Relaxed structures: Fm-3m TiC(100) on Fm-3m Au(110)

4 cells of TiC(100) on 3 of Au(110), with [001] along [001]; the film is strained by +0.8% and −5.0% in the plane and +1.2% along its normal. The learned potential PET-MAD placed the film on the substrate, for up to three pairs of terminations. DFT then relaxed up to 6 Å on each side of the interface, with the rest of the substrate held and the rest of the film rigid, and the same atoms of each slab alone.

The interface (24 Au, 24 C and 24 Ti atoms), relaxed in r2SCAN+rVV10:
72
Lattice="0 4.1116 0 -8.722 0 0 0 0 38.4" pbc="T T F"
Au -7.262 2.052 7.5
Au -4.355 2.052 7.5
Au -1.448 2.052 7.5
Au -8.717 4.108 8.758
Au -5.81 4.108 8.758
Au -2.903 4.108 8.758
Au -7.264 2.054 10.342
Au -4.357 2.054 10.342
Au -1.45 2.054 10.342
Au -8.72 0.001 11.757
Au -5.813 0.001 11.757
Au -2.906 0.001 11.757
Au -7.289 2.055 13.153
Au -4.34 2.055 13.154
Au -1.454 2.053 13.275
Au -5.817 4.107 14.674
Au -2.827 4.106 14.766
Au -0.086 4.106 14.763
Au -7.355 2.05 15.912
Au -4.283 2.05 15.913
Au -1.458 2.046 16.511
Au -8.354 4.102 17.654
Au -3.285 4.102 17.655
Au -5.82 2.035 18.017
C -8.018 4.094 19.84
C -3.621 4.094 19.84
Ti -8.041 2.038 19.995
Ti -3.599 2.038 19.995
C -1.459 2.038 19.962
Ti -5.82 4.093 20.028
Ti -1.459 4.094 19.99
C -5.82 2.038 20.064
C -8.009 2.038 22.099
Ti -5.82 2.038 22.143
C -3.631 2.038 22.099
Ti -1.459 2.038 22.147
C -5.82 4.093 22.11
C -1.459 4.093 22.109
Ti -8.012 4.093 22.161
Ti -3.627 4.093 22.161
Ti -8 2.038 24.314
C -5.82 2.038 24.309
Ti -3.64 2.038 24.314
C -1.459 2.038 24.305
C -8 4.093 24.282
Ti -5.82 4.093 24.31
C -3.64 4.093 24.282
Ti -1.459 4.093 24.311
C -8 2.037 26.49
Ti -5.821 2.038 26.478
C -3.639 2.037 26.49
Ti -1.46 2.038 26.478
Ti -8.001 4.094 26.478
C -5.819 4.093 26.49
Ti -3.64 4.094 26.478
C -1.458 4.093 26.49
Ti -8.001 2.037 28.642
Ti -3.639 2.037 28.642
Ti -5.82 4.093 28.642
Ti -1.459 4.093 28.642
C -5.821 2.037 28.665
C -1.46 2.037 28.665
C -8.001 4.093 28.665
C -3.64 4.093 28.665
Ti -5.82 2.037 30.758
Ti -1.459 2.037 30.758
Ti -8 4.093 30.758
Ti -3.639 4.093 30.758
C -8 2.038 30.868
C -3.639 2.038 30.868
C -5.82 4.093 30.868
C -1.459 4.093 30.868

The strained slab of Fm-3m TiC(100) alone (24 C and 24 Ti atoms), relaxed in r2SCAN+rVV10:
48
Lattice="0 4.1116 0 -8.722 0 0 0 0 24" pbc="T T F"
C -5.822 2.035 6.523
C -1.46 2.035 6.523
C -8.002 4.091 6.524
C -3.641 4.091 6.524
Ti -8.002 2.035 6.625
Ti -3.64 2.035 6.625
Ti -5.821 4.091 6.625
Ti -1.46 4.091 6.626
C -8.002 2.035 8.721
C -3.641 2.035 8.721
C -5.821 4.091 8.721
C -1.46 4.091 8.721
Ti -5.821 2.035 8.755
Ti -1.46 2.035 8.755
Ti -8.002 4.091 8.755
Ti -3.641 4.091 8.755
Ti -8.002 2.035 10.919
C -5.821 2.035 10.902
Ti -3.641 2.035 10.919
C -1.46 2.035 10.902
C -8.002 4.091 10.902
Ti -5.821 4.091 10.919
C -3.641 4.091 10.902
Ti -1.46 4.091 10.919
C -8.001 2.034 13.099
Ti -5.822 2.035 13.086
C -3.64 2.034 13.099
Ti -1.461 2.035 13.086
Ti -8.002 4.091 13.086
C -5.82 4.09 13.099
Ti -3.641 4.091 13.086
C -1.459 4.09 13.099
Ti -8.002 2.035 15.251
C -5.822 2.035 15.274
Ti -3.64 2.035 15.251
C -1.461 2.035 15.274
C -8.002 4.091 15.274
Ti -5.821 4.091 15.251
C -3.641 4.091 15.274
Ti -1.46 4.091 15.251
Ti -5.821 2.034 17.367
Ti -1.46 2.034 17.367
Ti -8.001 4.09 17.367
Ti -3.64 4.09 17.367
C -8.001 2.035 17.477
C -3.64 2.035 17.477
C -5.821 4.091 17.477
C -1.46 4.091 17.477
